Relaxed structures from a DFT study of these cases:
- a 2-atom Rh cluster on Si(100)-(2×1), with one F on each dimer atom
- a single Rh adatom on Si(100)-(2×1), with one F on each dimer atom
- a 3-atom Rh cluster on Si(100)-(2×1), with one F on each dimer atom

They can include metastable forms and reference structures, such as a clean host or a free molecule. Learned potentials proposed many of the starting structures, and made any amorphous part.

A slab (F8H16RhSi56, net moment 1 μB), relaxed in r2SCAN+rVV10 with the first 32 atoms held:
81
Lattice="10.8715 0 0 0 10.8715 0 0 0 28.9" pbc="T T F"
H 0.805 0.806 2.004
H 6.239 0.804 2
H 1.912 1.913 2.004
H 7.349 1.915 2
H 3.523 3.524 2.004
H 8.957 3.522 2
H 4.63 4.631 2.004
H 10.067 4.632 2
H 0.803 6.24 2
H 6.241 6.242 2.004
H 7.348 7.349 2.004
H 1.914 7.35 2
H 3.521 8.958 2
H 8.959 8.96 2.004
H 4.631 10.068 2
H 10.066 10.067 2.004
Si 0 0.001 2.927
Si 5.435 0.001 2.927
Si 2.717 2.718 2.927
Si 8.153 2.718 2.927
Si 0 5.436 2.927
Si 5.435 5.436 2.927
Si 2.717 8.154 2.927
Si 8.153 8.154 2.927
Si 4.076 1.36 4.286
Si 9.512 1.36 4.286
Si 1.358 4.077 4.286
Si 6.794 4.077 4.286
Si 4.076 6.795 4.286
Si 9.512 6.795 4.286
Si 1.358 9.513 4.286
Si 6.794 9.513 4.286
Si 8.139 0.017 5.622
Si 5.447 2.706 5.636
Si 2.702 5.45 5.623
Si 0.01 8.143 5.636
Si 2.736 10.853 5.647
Si 10.86 2.73 5.661
Si 8.174 5.416 5.655
Si 5.41 8.18 5.673
Si 4.076 4.09 6.918
Si 6.795 6.793 6.949
Si 9.497 9.513 6.917
Si 1.368 1.349 6.956
Si 6.821 1.377 7.026
Si 1.336 6.767 7.026
Si 9.515 4.072 7.084
Si 4.052 9.533 7.098
Si 2.736 2.739 8.257
Si 5.441 5.415 8.267
Si 8.169 8.151 8.267
Si 10.849 10.851 8.255
Si 5.545 0.038 8.471
Si 8.15 2.711 8.479
Si 0.004 5.438 8.479
Si 2.687 8.039 8.463
Rh 3.461 10.117 9.565
Si 9.565 1.281 9.734
Si 4.135 1.503 9.674
Si 1.434 4.024 9.734
Si 6.736 4.125 9.745
Si 4.125 6.692 9.743
Si 9.463 6.856 9.744
Si 1.216 9.451 9.669
Si 6.894 9.466 9.746
Si 0.521 2.195 10.902
Si 7.643 5.947 10.925
Si 5.922 7.666 10.919
Si 2.234 0.502 11.026
Si 4.959 3.227 11.008
Si 3.227 4.912 10.983
Si 10.365 8.632 11.007
Si 8.677 10.361 10.984
F 0.146 2.571 12.412
F 8.026 5.566 12.432
F 5.539 8.046 12.425
F 5.375 2.822 12.496
F 2.808 5.326 12.47
F 10.77 8.213 12.495
F 8.264 10.781 12.471
F 2.448 0.278 12.591

A slab (F8H16RhSi56), relaxed in r2SCAN+rVV10 with the first 32 atoms held:
81
Lattice="10.8715 0 0 0 10.8715 0 0 0 28.9" pbc="T T F"
H 0.805 0.806 2.004
H 6.239 0.804 2
H 1.912 1.913 2.004
H 7.349 1.915 2
H 3.523 3.524 2.004
H 8.957 3.522 2
H 4.63 4.631 2.004
H 10.067 4.632 2
H 0.803 6.24 2
H 6.241 6.242 2.004
H 7.348 7.349 2.004
H 1.914 7.35 2
H 3.521 8.958 2
H 8.959 8.96 2.004
H 4.631 10.068 2
H 10.066 10.067 2.004
Si 0 0.001 2.927
Si 5.435 0.001 2.927
Si 2.717 2.718 2.927
Si 8.153 2.718 2.927
Si 0 5.436 2.927
Si 5.435 5.436 2.927
Si 2.717 8.154 2.927
Si 8.153 8.154 2.927
Si 4.076 1.36 4.286
Si 9.512 1.36 4.286
Si 1.358 4.077 4.286
Si 6.794 4.077 4.286
Si 4.076 6.795 4.286
Si 9.512 6.795 4.286
Si 1.358 9.513 4.286
Si 6.794 9.513 4.286
Si 5.452 2.701 5.648
Si 10.856 2.734 5.625
Si 8.166 5.422 5.639
Si 5.42 8.17 5.625
Si 2.731 10.859 5.639
Si 8.123 0.03 5.673
Si 2.706 5.447 5.659
Si 0.018 8.135 5.655
Si 1.347 1.36 6.922
Si 6.794 6.807 6.922
Si 9.511 9.514 6.949
Si 4.085 4.068 6.961
Si 9.539 4.094 7.032
Si 4.061 9.488 7.034
Si 6.77 1.385 7.095
Si 1.362 6.792 7.082
Si 2.698 2.696 8.263
Si 5.457 5.455 8.261
Si 8.157 8.137 8.268
Si 0.016 10.868 8.268
Si 8.255 2.752 8.472
Si 0.002 5.429 8.489
Si 2.725 8.151 8.489
Si 5.401 10.769 8.478
Rh 6.213 1.938 9.562
Si 3.938 1.32 9.697
Si 9.609 1.31 9.745
Si 1.418 3.998 9.745
Si 6.832 4.21 9.692
Si 4.154 6.732 9.744
Si 9.45 6.842 9.747
Si 6.841 9.411 9.749
Si 1.309 9.572 9.747
Si 3.258 4.893 10.915
Si 10.351 8.671 10.938
Si 8.634 10.388 10.93
Si 2.205 0.489 11.02
Si 0.517 2.207 10.989
Si 4.955 3.191 11.028
Si 7.662 5.94 11.018
Si 5.945 7.63 10.991
F 2.887 5.267 12.428
F 10.737 8.286 12.443
F 8.252 10.774 12.435
F 2.595 0.06 12.509
F 0.099 2.628 12.476
F 8.093 5.546 12.505
F 5.526 8.046 12.478
F 5.181 2.966 12.593

A slab (F8H16RhSi56), relaxed in PBEsol with the first 32 atoms held:
81
Lattice="10.8715 0 0 0 10.8715 0 0 0 28.9" pbc="T T F"
H 0.805 0.806 2.004
H 6.239 0.804 2
H 1.912 1.913 2.004
H 7.349 1.915 2
H 3.523 3.524 2.004
H 8.957 3.522 2
H 4.63 4.631 2.004
H 10.067 4.632 2
H 0.803 6.24 2
H 6.241 6.242 2.004
H 7.348 7.349 2.004
H 1.914 7.35 2
H 3.521 8.958 2
H 8.959 8.96 2.004
H 4.631 10.068 2
H 10.066 10.067 2.004
Si 0 0.001 2.927
Si 5.435 0.001 2.927
Si 2.717 2.718 2.927
Si 8.153 2.718 2.927
Si 0 5.436 2.927
Si 5.435 5.436 2.927
Si 2.717 8.154 2.927
Si 8.153 8.154 2.927
Si 4.076 1.36 4.286
Si 9.512 1.36 4.286
Si 1.358 4.077 4.286
Si 6.794 4.077 4.286
Si 4.076 6.795 4.286
Si 9.512 6.795 4.286
Si 1.358 9.513 4.286
Si 6.794 9.513 4.286
Si 5.455 2.699 5.642
Si 10.853 2.736 5.619
Si 8.163 5.424 5.635
Si 5.418 8.171 5.619
Si 2.729 10.861 5.634
Si 8.126 0.028 5.672
Si 2.712 5.442 5.66
Si 0.021 8.133 5.654
Si 1.343 1.361 6.913
Si 6.792 6.81 6.914
Si 9.514 9.512 6.948
Si 4.093 4.062 6.964
Si 9.538 4.098 7.021
Si 4.057 9.487 7.02
Si 6.771 1.383 7.081
Si 1.365 6.788 7.077
Si 2.698 2.689 8.258
Si 5.466 5.455 8.261
Si 8.158 8.134 8.264
Si 0.02 10.868 8.266
Si 8.272 2.75 8.464
Si 0.002 5.425 8.478
Si 2.729 8.151 8.477
Si 5.404 10.755 8.462
Rh 6.221 1.936 9.475
Si 3.942 1.308 9.681
Si 9.618 1.313 9.742
Si 1.417 3.995 9.731
Si 6.849 4.213 9.687
Si 4.158 6.737 9.731
Si 9.454 6.836 9.735
Si 6.841 9.409 9.74
Si 1.319 9.571 9.735
Si 3.264 4.889 10.885
Si 10.351 8.675 10.914
Si 8.636 10.389 10.911
Si 2.215 0.482 11.015
Si 0.533 2.201 10.98
Si 4.962 3.191 10.971
Si 7.672 5.944 11.019
Si 5.952 7.624 10.979
F 2.902 5.249 12.413
F 10.736 8.288 12.429
F 8.259 10.764 12.431
F 2.603 0.042 12.512
F 0.123 2.626 12.478
F 5.219 2.933 12.534
F 8.111 5.572 12.52
F 5.525 8.04 12.475

A slab (F8H16RhSi56), relaxed in rev-vdW-DF2 with the first 32 atoms held:
81
Lattice="10.8715 0 0 0 10.8715 0 0 0 28.9" pbc="T T F"
H 0.805 0.806 2.004
H 6.239 0.804 2
H 1.912 1.913 2.004
H 7.349 1.915 2
H 3.523 3.524 2.004
H 8.957 3.522 2
H 4.63 4.631 2.004
H 10.067 4.632 2
H 0.803 6.24 2
H 6.241 6.242 2.004
H 7.348 7.349 2.004
H 1.914 7.35 2
H 3.521 8.958 2
H 8.959 8.96 2.004
H 4.631 10.068 2
H 10.066 10.067 2.004
Si 0 0.001 2.927
Si 5.435 0.001 2.927
Si 2.717 2.718 2.927
Si 8.153 2.718 2.927
Si 0 5.436 2.927
Si 5.435 5.436 2.927
Si 2.717 8.154 2.927
Si 8.153 8.154 2.927
Si 4.076 1.36 4.286
Si 9.512 1.36 4.286
Si 1.358 4.077 4.286
Si 6.794 4.077 4.286
Si 4.076 6.795 4.286
Si 9.512 6.795 4.286
Si 1.358 9.513 4.286
Si 6.794 9.513 4.286
Si 10.856 2.733 5.634
Si 8.164 5.424 5.649
Si 5.42 8.168 5.634
Si 2.729 10.861 5.649
Si 8.124 0.029 5.682
Si 5.453 2.701 5.66
Si 2.708 5.445 5.67
Si 0.018 8.136 5.665
Si 1.345 1.361 6.943
Si 6.792 6.808 6.943
Si 4.087 4.067 6.985
Si 9.541 4.097 7.046
Si 4.058 9.485 7.046
Si 9.511 9.514 6.97
Si 6.77 1.384 7.113
Si 1.362 6.792 7.099
Si 2.696 2.697 8.294
Si 5.457 5.457 8.294
Si 8.156 8.139 8.299
Si 0.015 10.869 8.299
Si 8.256 2.755 8.494
Si 0.001 5.43 8.514
Si 2.724 8.153 8.514
Si 5.398 10.769 8.496
Rh 6.21 1.944 9.618
Si 3.932 1.314 9.732
Si 6.839 4.22 9.731
Si 9.606 1.316 9.783
Si 1.415 4.001 9.783
Si 4.152 6.738 9.783
Si 9.452 6.841 9.785
Si 6.836 9.418 9.784
Si 1.312 9.572 9.785
Si 0.511 2.213 11.039
Si 3.251 4.902 10.965
Si 5.94 7.64 11.04
Si 10.352 8.672 10.984
Si 8.628 10.396 10.976
Si 2.206 0.487 11.073
Si 4.953 3.196 11.098
Si 7.665 5.945 11.073
F 0.08 2.648 12.536
F 2.855 5.298 12.483
F 5.506 8.072 12.536
F 10.75 8.275 12.501
F 8.238 10.788 12.495
F 2.613 0.047 12.572
F 8.107 5.54 12.572
F 5.179 2.969 12.679

A slab (F8H16Rh2Si56), relaxed in r2SCAN+rVV10 with the first 32 atoms held:
82
Lattice="10.8715 0 0 0 10.8715 0 0 0 28.9" pbc="T T F"
H 0.805 0.806 2.004
H 6.239 0.804 2
H 1.912 1.913 2.004
H 7.349 1.915 2
H 3.523 3.524 2.004
H 8.957 3.522 2
H 4.63 4.631 2.004
H 10.067 4.632 2
H 0.803 6.24 2
H 6.241 6.242 2.004
H 7.348 7.349 2.004
H 1.914 7.35 2
H 3.521 8.958 2
H 8.959 8.96 2.004
H 4.631 10.068 2
H 10.066 10.067 2.004
Si 0 0.001 2.927
Si 5.435 0.001 2.927
Si 2.717 2.718 2.927
Si 8.153 2.718 2.927
Si 0 5.436 2.927
Si 5.435 5.436 2.927
Si 2.717 8.154 2.927
Si 8.153 8.154 2.927
Si 4.076 1.36 4.286
Si 9.512 1.36 4.286
Si 1.358 4.077 4.286
Si 6.794 4.077 4.286
Si 4.076 6.795 4.286
Si 9.512 6.795 4.286
Si 1.358 9.513 4.286
Si 6.794 9.513 4.286
Si 2.731 0.011 5.623
Si 2.703 5.425 5.623
Si 10.86 8.14 5.623
Si 5.446 8.168 5.623
Si 8.146 0.014 5.662
Si 5.449 2.712 5.662
Si 10.857 2.725 5.662
Si 8.159 5.423 5.662
Si 1.363 1.343 6.97
Si 4.071 4.094 6.971
Si 1.226 6.663 6.967
Si 6.777 6.8 6.971
Si 9.529 9.508 6.971
Si 4.208 9.646 6.966
Si 6.819 1.385 7.078
Si 9.486 4.052 7.078
Si 2.717 8.155 7.882
Si 2.717 2.718 8.295
Si 5.343 5.528 8.324
Si 8.153 8.154 8.295
Si 0.092 10.78 8.324
Si 5.51 0.076 8.53
Si 8.153 2.718 8.51
Si 10.795 5.361 8.53
Rh 1.567 7.007 9.432
Rh 3.869 9.302 9.431
Si 9.614 1.257 9.743
Si 6.692 4.18 9.743
Si 4.039 1.447 9.788
Si 1.395 3.989 9.788
Si 9.424 6.832 9.787
Si 4.008 6.862 9.849
Si 1.426 9.447 9.849
Si 6.882 9.476 9.787
Si 2.282 0.437 11.019
Si 0.536 2.147 10.982
Si 4.897 3.29 10.982
Si 3.152 5 11.019
Si 7.581 5.975 10.982
Si 5.87 7.719 11.018
Si 10.436 8.589 11.018
Si 8.725 10.334 10.982
F 2.686 0.158 12.542
F 0.133 2.498 12.491
F 5.301 2.94 12.491
F 2.748 5.279 12.542
F 7.931 5.572 12.491
F 5.591 8.123 12.541
F 10.715 8.185 12.541
F 8.375 10.736 12.491

A slab (F8H16Rh2Si56), relaxed in PBEsol with the first 32 atoms held:
82
Lattice="10.8715 0 0 0 10.8715 0 0 0 28.9" pbc="T T F"
H 0.805 0.806 2.004
H 6.239 0.804 2
H 1.912 1.913 2.004
H 7.349 1.915 2
H 3.523 3.524 2.004
H 8.957 3.522 2
H 4.63 4.631 2.004
H 10.067 4.632 2
H 0.803 6.24 2
H 6.241 6.242 2.004
H 7.348 7.349 2.004
H 1.914 7.35 2
H 3.521 8.958 2
H 8.959 8.96 2.004
H 4.631 10.068 2
H 10.066 10.067 2.004
Si 0 0.001 2.927
Si 5.435 0.001 2.927
Si 2.717 2.718 2.927
Si 8.153 2.718 2.927
Si 0 5.436 2.927
Si 5.435 5.436 2.927
Si 2.717 8.154 2.927
Si 8.153 8.154 2.927
Si 4.076 1.36 4.286
Si 9.512 1.36 4.286
Si 1.358 4.077 4.286
Si 6.794 4.077 4.286
Si 4.076 6.795 4.286
Si 9.512 6.795 4.286
Si 1.358 9.513 4.286
Si 6.794 9.513 4.286
Si 2.73 0.01 5.62
Si 2.705 5.426 5.621
Si 10.861 8.142 5.621
Si 5.445 8.166 5.621
Si 8.15 0.013 5.656
Si 5.447 2.715 5.657
Si 10.859 2.722 5.657
Si 8.156 5.424 5.656
Si 1.363 1.34 6.966
Si 4.072 4.097 6.966
Si 1.205 6.642 6.96
Si 6.774 6.8 6.966
Si 9.531 9.509 6.966
Si 4.229 9.666 6.96
Si 6.828 1.393 7.06
Si 9.478 4.044 7.06
Si 2.717 8.154 7.846
Si 2.717 2.718 8.287
Si 5.328 5.543 8.321
Si 8.153 8.154 8.287
Si 0.107 10.765 8.321
Si 5.529 0.095 8.519
Si 8.153 2.718 8.501
Si 10.777 5.342 8.519
Rh 1.547 6.987 9.404
Rh 3.888 9.322 9.403
Si 9.62 1.251 9.72
Si 6.686 4.186 9.72
Si 4.048 1.448 9.772
Si 1.386 3.988 9.772
Si 9.423 6.823 9.771
Si 3.981 6.889 9.821
Si 1.454 9.419 9.821
Si 6.883 9.485 9.771
Si 2.304 0.411 10.99
Si 0.554 2.123 10.954
Si 4.88 3.314 10.954
Si 3.13 5.026 10.989
Si 7.557 5.992 10.954
Si 5.844 7.741 10.989
Si 10.462 8.567 10.989
Si 8.749 10.316 10.954
F 2.691 0.147 12.529
F 0.159 2.462 12.478
F 5.275 2.975 12.478
F 2.743 5.29 12.529
F 7.896 5.598 12.478
F 5.58 8.128 12.528
F 10.725 8.18 12.528
F 8.411 10.71 12.478

A slab (F8H16Rh2Si56), relaxed in rev-vdW-DF2 with the first 32 atoms held:
82
Lattice="10.8715 0 0 0 10.8715 0 0 0 28.9" pbc="T T F"
H 0.805 0.806 2.004
H 6.239 0.804 2
H 1.912 1.913 2.004
H 7.349 1.915 2
H 3.523 3.524 2.004
H 8.957 3.522 2
H 4.63 4.631 2.004
H 10.067 4.632 2
H 0.803 6.24 2
H 6.241 6.242 2.004
H 7.348 7.349 2.004
H 1.914 7.35 2
H 3.521 8.958 2
H 8.959 8.96 2.004
H 4.631 10.068 2
H 10.066 10.067 2.004
Si 0 0.001 2.927
Si 5.435 0.001 2.927
Si 2.717 2.718 2.927
Si 8.153 2.718 2.927
Si 0 5.436 2.927
Si 5.435 5.436 2.927
Si 2.717 8.154 2.927
Si 8.153 8.154 2.927
Si 4.076 1.36 4.286
Si 9.512 1.36 4.286
Si 1.358 4.077 4.286
Si 6.794 4.077 4.286
Si 4.076 6.795 4.286
Si 9.512 6.795 4.286
Si 1.358 9.513 4.286
Si 6.794 9.513 4.286
Si 2.727 0.015 5.633
Si 2.707 5.421 5.633
Si 10.856 8.144 5.633
Si 5.449 8.164 5.633
Si 8.149 0.013 5.672
Si 5.448 2.714 5.672
Si 10.858 2.723 5.672
Si 8.158 5.424 5.672
Si 1.363 1.343 6.995
Si 4.072 4.094 6.995
Si 1.21 6.647 6.977
Si 6.777 6.799 6.995
Si 9.529 9.509 6.995
Si 4.225 9.662 6.977
Si 6.824 1.389 7.092
Si 9.482 4.048 7.092
Si 2.717 8.154 7.878
Si 2.717 2.718 8.329
Si 8.153 8.154 8.329
Si 5.339 5.532 8.358
Si 0.096 10.776 8.358
Si 8.153 2.718 8.538
Si 5.519 0.084 8.559
Si 10.787 5.352 8.559
Rh 1.566 7.005 9.461
Rh 3.869 9.303 9.461
Si 9.614 1.257 9.783
Si 4.041 1.443 9.828
Si 1.393 3.994 9.828
Si 6.692 4.18 9.783
Si 9.428 6.83 9.827
Si 6.877 9.478 9.827
Si 4.008 6.862 9.895
Si 1.426 9.447 9.895
Si 0.534 2.153 11.034
Si 4.9 3.284 11.034
Si 7.587 5.972 11.034
Si 8.719 10.336 11.034
Si 2.288 0.433 11.074
Si 3.146 5.004 11.074
Si 5.866 7.725 11.073
Si 10.44 8.583 11.073
F 2.704 0.149 12.61
F 0.112 2.519 12.552
F 5.322 2.919 12.552
F 2.73 5.288 12.609
F 7.952 5.551 12.552
F 5.583 8.141 12.609
F 10.723 8.167 12.609
F 8.354 10.757 12.552

A slab (F8H16Rh3Si56, net moment 1 μB), relaxed in r2SCAN+rVV10 with the first 32 atoms held:
83
Lattice="10.8715 0 0 0 10.8715 0 0 0 28.9" pbc="T T F"
H 0.805 0.806 2.004
H 6.239 0.804 2
H 1.912 1.913 2.004
H 7.349 1.915 2
H 3.523 3.524 2.004
H 8.957 3.522 2
H 4.63 4.631 2.004
H 10.067 4.632 2
H 0.803 6.24 2
H 6.241 6.242 2.004
H 7.348 7.349 2.004
H 1.914 7.35 2
H 3.521 8.958 2
H 8.959 8.96 2.004
H 4.631 10.068 2
H 10.066 10.067 2.004
Si 0 0.001 2.927
Si 5.435 0.001 2.927
Si 2.717 2.718 2.927
Si 8.153 2.718 2.927
Si 0 5.436 2.927
Si 5.435 5.436 2.927
Si 2.717 8.154 2.927
Si 8.153 8.154 2.927
Si 4.076 1.36 4.286
Si 9.512 1.36 4.286
Si 1.358 4.077 4.286
Si 6.794 4.077 4.286
Si 4.076 6.795 4.286
Si 9.512 6.795 4.286
Si 1.358 9.513 4.286
Si 6.794 9.513 4.286
Si 5.44 2.727 5.621
Si 10.863 2.719 5.643
Si 8.154 5.442 5.635
Si 0.026 8.134 5.638
Si 2.706 5.444 5.651
Si 5.418 8.173 5.658
Si 2.741 10.843 5.651
Si 8.14 10.867 5.659
Si 1.352 1.323 6.947
Si 6.787 1.407 7.011
Si 4.076 4.072 6.96
Si 9.5 4.088 7.007
Si 6.788 6.806 6.964
Si 9.523 9.47 6.956
Si 1.375 6.804 7.059
Si 4.074 9.502 7.095
Si 10.804 0.023 8.292
Si 2.743 2.652 8.274
Si 5.399 5.478 8.292
Si 8.223 8.048 8.328
Si 5.463 0.047 8.413
Si 8.108 2.796 8.393
Si 0.057 5.354 8.385
Si 2.668 8.175 8.507
Si 7.309 9.875 9.457
Si 9.486 1.449 9.675
Si 1.423 3.96 9.701
Si 6.672 4.123 9.712
Si 4.023 1.341 9.806
Si 9.571 6.636 9.79
Si 4.058 6.726 9.771
Si 1.172 9.542 9.789
Rh 9.118 10.358 10.804
Si 0.451 2.217 10.917
Si 3.162 4.893 10.938
Rh 5.498 9.787 10.855
Si 2.136 0.465 10.954
Si 4.898 3.196 10.952
Rh 7.826 7.976 10.959
Si 7.792 5.647 11.066
Si 10.398 8.377 11.127
Si 5.614 7.524 11.361
Si 7.354 10.005 12.145
F 0.089 2.634 12.421
F 8.211 4.935 12.433
F 2.716 5.258 12.429
F 2.527 0.096 12.468
F 5.333 2.838 12.452
F 0.222 7.901 12.485
F 5.111 7.013 12.791
F 7.275 10.401 13.671

A slab (F8H16Rh3Si56, net moment 1 μB), relaxed in r2SCAN+rVV10 with the first 32 atoms held:
83
Lattice="10.8715 0 0 0 10.8715 0 0 0 28.9" pbc="T T F"
H 0.805 0.806 2.004
H 6.239 0.804 2
H 1.912 1.913 2.004
H 7.349 1.915 2
H 3.523 3.524 2.004
H 8.957 3.522 2
H 4.63 4.631 2.004
H 10.067 4.632 2
H 0.803 6.24 2
H 6.241 6.242 2.004
H 7.348 7.349 2.004
H 1.914 7.35 2
H 3.521 8.958 2
H 8.959 8.96 2.004
H 4.631 10.068 2
H 10.066 10.067 2.004
Si 0 0.001 2.927
Si 5.435 0.001 2.927
Si 2.717 2.718 2.927
Si 8.153 2.718 2.927
Si 0 5.436 2.927
Si 5.435 5.436 2.927
Si 2.717 8.154 2.927
Si 8.153 8.154 2.927
Si 4.076 1.36 4.286
Si 9.512 1.36 4.286
Si 1.358 4.077 4.286
Si 6.794 4.077 4.286
Si 4.076 6.795 4.286
Si 9.512 6.795 4.286
Si 1.358 9.513 4.286
Si 6.794 9.513 4.286
Si 5.444 2.719 5.63
Si 10.86 2.721 5.638
Si 2.708 5.449 5.639
Si 8.159 5.442 5.634
Si 0.009 8.144 5.647
Si 5.42 8.172 5.648
Si 2.73 10.854 5.641
Si 8.143 10.862 5.662
Si 1.344 1.33 6.953
Si 6.799 1.387 7.031
Si 4.084 4.085 6.953
Si 9.506 4.087 7.005
Si 1.383 6.818 7.037
Si 6.79 6.809 6.964
Si 9.505 9.473 7.001
Si 4.059 9.497 7.061
Si 10.788 0.049 8.316
Si 2.75 2.668 8.257
Si 5.393 5.501 8.29
Si 5.42 0.03 8.39
Si 8.111 2.803 8.394
Si 0.101 5.346 8.355
Si 8.222 8.011 8.368
Si 2.668 8.188 8.481
Si 7.292 9.906 9.526
Si 9.496 1.502 9.719
Si 1.49 4.008 9.7
Si 6.665 4.134 9.696
Si 3.993 1.389 9.819
Si 9.653 6.569 9.796
Si 4.12 6.838 9.761
Si 1.196 9.573 9.775
Rh 7.935 7.928 10.845
Rh 5.414 10.384 10.802
Rh 9.123 10.376 10.798
Si 0.472 2.287 10.937
Si 3.229 4.994 10.943
Si 2.115 0.501 10.973
Si 4.905 3.243 10.961
Si 7.832 5.623 11.033
Si 10.437 8.397 11.079
Si 5.606 8.033 11.2
Si 7.317 9.893 12.081
F 0.124 2.732 12.434
F 8.175 4.917 12.425
F 2.758 5.338 12.431
F 2.509 0.136 12.487
F 5.335 2.872 12.46
F 0.216 7.969 12.476
F 5.042 7.633 12.654
F 7.235 10.125 13.644

A slab (F8H16Rh3Si56, net moment 1 μB), relaxed in r2SCAN+rVV10 with the first 32 atoms held:
83
Lattice="10.8715 0 0 0 10.8715 0 0 0 28.9" pbc="T T F"
H 0.805 0.806 2.004
H 6.239 0.804 2
H 1.912 1.913 2.004
H 7.349 1.915 2
H 3.523 3.524 2.004
H 8.957 3.522 2
H 4.63 4.631 2.004
H 10.067 4.632 2
H 0.803 6.24 2
H 6.241 6.242 2.004
H 7.348 7.349 2.004
H 1.914 7.35 2
H 3.521 8.958 2
H 8.959 8.96 2.004
H 4.631 10.068 2
H 10.066 10.067 2.004
Si 0 0.001 2.927
Si 5.435 0.001 2.927
Si 2.717 2.718 2.927
Si 8.153 2.718 2.927
Si 0 5.436 2.927
Si 5.435 5.436 2.927
Si 2.717 8.154 2.927
Si 8.153 8.154 2.927
Si 4.076 1.36 4.286
Si 9.512 1.36 4.286
Si 1.358 4.077 4.286
Si 6.794 4.077 4.286
Si 4.076 6.795 4.286
Si 9.512 6.795 4.286
Si 1.358 9.513 4.286
Si 6.794 9.513 4.286
Si 10.856 2.725 5.625
Si 2.719 5.449 5.641
Si 0.007 8.135 5.642
Si 8.15 10.849 5.645
Si 2.714 10.87 5.627
Si 5.453 2.705 5.653
Si 8.154 5.446 5.652
Si 5.441 8.168 5.658
Si 1.332 1.35 6.946
Si 6.809 1.326 7.033
Si 4.109 4.112 6.971
Si 9.509 4.07 7.009
Si 1.343 6.776 7.03
Si 6.82 6.831 7.021
Si 4.064 9.533 7.016
Si 9.511 9.49 6.998
Si 2.692 2.752 8.221
Si 10.821 0.033 8.331
Si 5.446 5.484 8.337
Si 5.334 0.082 8.419
Si 8.243 2.623 8.366
Si 0.042 5.345 8.398
Si 8.275 8.065 8.408
Si 2.635 8.241 8.366
Si 3.979 1.523 9.703
Si 6.857 3.943 9.661
Si 1.403 3.956 9.734
Si 3.805 6.756 9.676
Si 1.32 9.62 9.721
Rh 8.167 10.116 9.681
Si 9.443 1.244 9.82
Si 9.658 6.671 9.824
Si 6.062 9.598 10.169
Rh 7.371 7.571 10.601
Rh 5.507 5.583 10.767
Si 2.223 0.541 10.934
Si 0.423 2.17 10.961
Si 4.994 3.189 11.017
Si 3.135 4.909 11.06
Si 8.059 5.381 11.07
Si 0.007 8.234 11.093
Si 5.204 7.84 11.449
Si 8.785 9.161 11.612
F 0.939 7.578 12.217
F 2.648 0.14 12.425
F 8.616 4.757 12.427
F 0.134 2.608 12.473
F 5.351 2.584 12.453
F 2.592 5.237 12.524
F 4.555 8.243 12.837
F 8.464 9.727 13.06

A slab (F8H16Rh3Si56), relaxed in PBEsol with the first 32 atoms held:
83
Lattice="10.8715 0 0 0 10.8715 0 0 0 28.9" pbc="T T F"
H 0.805 0.806 2.004
H 6.239 0.804 2
H 1.912 1.913 2.004
H 7.349 1.915 2
H 3.523 3.524 2.004
H 8.957 3.522 2
H 4.63 4.631 2.004
H 10.067 4.632 2
H 0.803 6.24 2
H 6.241 6.242 2.004
H 7.348 7.349 2.004
H 1.914 7.35 2
H 3.521 8.958 2
H 8.959 8.96 2.004
H 4.631 10.068 2
H 10.066 10.067 2.004
Si 0 0.001 2.927
Si 5.435 0.001 2.927
Si 2.717 2.718 2.927
Si 8.153 2.718 2.927
Si 0 5.436 2.927
Si 5.435 5.436 2.927
Si 2.717 8.154 2.927
Si 8.153 8.154 2.927
Si 4.076 1.36 4.286
Si 9.512 1.36 4.286
Si 1.358 4.077 4.286
Si 6.794 4.077 4.286
Si 4.076 6.795 4.286
Si 9.512 6.795 4.286
Si 1.358 9.513 4.286
Si 6.794 9.513 4.286
Si 5.458 2.694 5.647
Si 10.855 2.729 5.626
Si 2.718 5.449 5.643
Si 8.155 5.441 5.636
Si 0.005 8.137 5.646
Si 8.155 10.848 5.636
Si 2.723 10.866 5.626
Si 5.438 8.17 5.653
Si 1.332 1.345 6.935
Si 6.832 1.329 7.028
Si 4.107 4.096 6.956
Si 9.516 4.093 7.005
Si 1.351 6.785 7.036
Si 6.816 6.816 6.991
Si 9.498 9.493 7.001
Si 4.096 9.556 7.024
Si 2.689 2.745 8.211
Si 10.815 0.037 8.316
Si 5.45 5.463 8.312
Si 5.399 0.076 8.445
Si 8.268 2.627 8.353
Si 0.03 5.371 8.408
Si 8.243 8.054 8.375
Si 2.653 8.265 8.358
Rh 7.955 10.13 9.527
Si 3.794 6.705 9.604
Si 3.99 1.514 9.685
Si 1.369 3.929 9.713
Si 6.859 3.918 9.661
Si 1.322 9.627 9.707
Si 9.38 1.173 9.795
Si 9.627 6.687 9.841
Si 5.915 9.513 10.227
Rh 7.346 7.565 10.55
Rh 5.487 5.558 10.741
Si 2.219 0.549 10.911
Si 0.371 2.12 10.925
Si 4.985 3.177 11.011
Si 3.116 4.891 11.028
Si 8.034 5.385 11.07
Si 10.818 8.307 11.076
Si 5.218 7.742 11.541
Si 8.712 9.259 11.47
F 0.796 7.708 12.304
F 2.635 0.161 12.419
F 0.083 2.566 12.446
F 5.317 2.587 12.468
F 8.54 4.803 12.475
F 2.555 5.264 12.484
F 4.58 8.12 12.95
F 8.388 9.876 12.91
